Relaxed structures: Al3Sc(111) on CaF2(111) (fluorite structure)

The metal film is strained to fit the substrate, and the learned potential PET-MAD placed it. DFT then relaxed the substrate's upper half and the film's two nearest planes, with the rest of the film rigid.

The substrate's slab alone (21 Ca and 42 F atoms), relaxed in r2SCAN+rVV10:
63
Lattice="-9.5745 3.3167 0 -7.6596 -6.6334 0 0 0 28.7345" pbc="T T F"
F -11.485 -4.422 5.5
F -7.655 -4.422 5.5
F -13.4 -1.105 5.5
F -9.57 -1.105 5.5
F -5.74 -1.105 5.5
F -1.91 -1.105 5.5
F -7.655 2.212 5.5
Ca -9.573 -5.53 6.313
Ca -15.318 -2.213 6.313
Ca -11.488 -2.213 6.313
Ca -7.658 -2.213 6.313
Ca -3.828 -2.213 6.313
Ca -9.573 1.104 6.313
Ca -5.743 1.104 6.313
F -13.402 -3.317 7.116
F -9.572 -3.317 7.116
F -5.742 -3.317 7.116
F -11.487 0 7.116
F -7.657 0 7.116
F -3.827 0 7.116
F -9.572 3.316 7.116
F -9.574 -5.528 8.659
F -15.319 -2.211 8.659
F -11.489 -2.211 8.659
F -7.659 -2.211 8.659
F -3.829 -2.211 8.659
F -9.574 1.105 8.659
F -5.744 1.105 8.659
Ca -13.404 -3.317 9.454
Ca -9.575 -3.317 9.454
Ca -5.745 -3.317 9.454
Ca -11.489 0 9.454
Ca -7.66 0 9.454
Ca -3.83 0 9.454
Ca 0 0 9.454
F -11.489 -4.422 10.252
F -7.66 -4.422 10.252
F -13.404 -1.105 10.252
F -9.575 -1.105 10.252
F -5.745 -1.105 10.252
F -1.915 -1.105 10.252
F -7.66 2.211 10.252
F -13.406 -3.319 11.797
F -9.576 -3.319 11.797
F -5.746 -3.319 11.797
F -11.491 -0.003 11.797
F -7.661 -0.003 11.797
F -3.831 -0.003 11.797
F -0.002 -0.003 11.797
Ca -11.494 -4.424 12.597
Ca -7.664 -4.424 12.597
Ca -13.409 -1.107 12.597
Ca -9.579 -1.107 12.597
Ca -5.749 -1.107 12.597
Ca -1.919 -1.107 12.597
Ca -7.664 2.21 12.597
F -9.578 -5.53 13.413
F -15.323 -2.214 13.413
F -11.493 -2.214 13.413
F -7.663 -2.214 13.413
F -3.833 -2.214 13.413
F -9.578 1.103 13.413
F -5.748 1.103 13.413

The strained film alone (36 Al and 12 Sc atoms), relaxed in r2SCAN+rVV10:
48
Lattice="-9.5745 3.3167 0 -7.6596 -6.6334 0 0 0 28.7345" pbc="T T F"
Al -7.892 -5.554 15.614
Al -12.701 -3.957 15.614
Al -9.765 -3.392 15.614
Al -6.957 -2.852 15.614
Al -4.02 -2.286 15.614
Al -11.722 -1.132 15.614
Al -5.977 -0.026 15.614
Al -10.786 1.571 15.614
Al -7.85 2.136 15.614
Sc -14.587 -1.722 15.741
Sc -8.843 -0.616 15.741
Sc -3.098 0.49 15.741
Al -9.452 -5.014 18.035
Al -6.644 -4.473 18.035
Al -14.261 -3.417 18.035
Al -8.516 -2.312 18.035
Al -2.771 -1.206 18.035
Al -13.282 -0.591 18.035
Al -10.474 -0.051 18.035
Al -7.537 0.514 18.035
Al -4.73 1.055 18.035
Sc -11.396 -2.827 18.074
Sc -5.651 -1.721 18.074
Sc -9.481 2.701 18.074
Al -11.077 -4.485 20.412
Sc -8.204 -3.933 20.412
Al -5.332 -3.38 20.412
Al -15.864 -2.827 20.412
Al -12.992 -2.274 20.412
Al -10.119 -1.721 20.412
Al -7.247 -1.169 20.412
Al -4.375 -0.616 20.412
Al -1.502 -0.063 20.412
Sc -12.034 0.49 20.412
Al -9.162 1.042 20.412
Sc -6.289 1.595 20.412
Al -7.885 -5.591 22.767
Al -12.672 -3.933 22.767
Al -9.8 -3.38 22.767
Al -6.928 -2.827 22.767
Al -4.055 -2.274 22.767
Sc -14.587 -1.722 22.767
Al -11.715 -1.169 22.767
Sc -8.843 -0.616 22.767
Al -5.97 -0.063 22.767
Sc -3.098 0.49 22.767
Al -10.758 1.595 22.767
Al -7.885 2.148 22.767
